Relaxed crystal structures

Y5Pt4 (Pnma), relaxed in r2SCAN:
{"group": "Pnma", "cell": {"a": 7.508, "b": 14.613, "c": 7.573}, "sites": [["Y", "4c", 0.1793, 0.25, 0.0116], ["Y", "8d", 0.0047, 0.5935, 0.6811], ["Y", "8d", 0.1586, 0.6216, 0.1671], ["Pt", "4c", 0.0457, 0.25, 0.6133], ["Pt", "4c", 0.3101, 0.25, 0.3602], ["Pt", "8d", 0.1815, 0.0418, 0.9677]]}

Y2Pt (Pnma), relaxed in r2SCAN:
{"group": "Pnma", "cell": {"a": 7.151, "b": 4.801, "c": 8.801}, "sites": [["Y", "4c", 0.1427, 0.25, 0.4174], ["Y", "4c", 0.0084, 0.25, 0.8341], ["Pt", "4c", 0.2411, 0.25, 0.0917]]}

Y3Pt4 (R-3), relaxed in r2SCAN:
{"group": "R-3", "cell": {"a": 13.204, "c": 5.703}, "sites": [["Y", "18f", 0.0424, 0.2095, 0.2386], ["Pt", "18f", 0.274, 0.22, 0.279], ["Pt", "3a", 0, 0, 0], ["Pt", "3b", 0, 0, 0.5]]}

Y5Pt3 (P4/ncc), relaxed in r2SCAN:
{"group": "P4/ncc", "origin": 2, "cell": {"a": 11.045, "c": 6.461}, "sites": [["Y", "16g", 0.3399, 0.4569, 0.3834], ["Y", "4b", 0.75, 0.25, 0], ["Pt", "8f", 0.9037, 0.0963, 0.25], ["Pt", "4c", 0.25, 0.25, 0.1233]]}

Y3Pt2 (R-3), relaxed in r2SCAN:
{"group": "R-3", "cell": {"a": 8.693, "c": 16.731}, "sites": [["Y", "3a", 0, 0, 0], ["Y", "6c", 0, 0, 0.1984], ["Y", "18f", 0.0828, 0.4078, 0.0742], ["Pt", "18f", 0.3169, 0.2681, 0.096]]}

Y5Pt4 (P41212), relaxed in r2SCAN:
{"group": "P4_12_12", "cell": {"a": 7.715, "c": 13.95}, "sites": [["Y", "8b", 0.3412, -0.0055, 0.4659], ["Y", "8b", 0.1628, 0.9976, 0.8736], ["Y", "4a", 0.3346, 0.3346, 0], ["Pt", "8b", 0.3071, 0.9692, 0.0632], ["Pt", "8b", 0.703, 0.371, 0.0788]]}

Y7Pt3 (P63mc), relaxed in PBEsol:
{"group": "P6_3mc", "cell": {"a": 9.761, "c": 6.224}, "sites": [["Y", "2b", "1/3", "2/3", 0.032], ["Y", "6c", 0.1264, 0.8736, 0.2309], ["Y", "6c", 0.5391, 0.4609, 0.036], ["Pt", "6c", 0.8101, 0.1899, 0.2981]]}

Y4Pt3 (I-43d), relaxed in r2SCAN:
{"group": "I-43d", "cell": {"a": 8.715}, "sites": [["Y", "16c", 0.0624, 0.0624, 0.0624], ["Pt", "12a", 0.375, 0, 0.25]]}

Y5Pt3 (Pnma), relaxed in r2SCAN:
{"group": "Pnma", "cell": {"a": 12.08, "b": 8.854, "c": 7.403}, "sites": [["Y", "8d", 0.0971, 0.026, 0.1727], ["Y", "4c", 0.2285, 0.25, 0.8321], ["Y", "4c", 0.3137, 0.25, 0.339], ["Y", "4c", 0.0095, 0.25, 0.5357], ["Pt", "8d", 0.3311, 0.0061, 0.0452], ["Pt", "4c", 0.502, 0.25, 0.564]]}
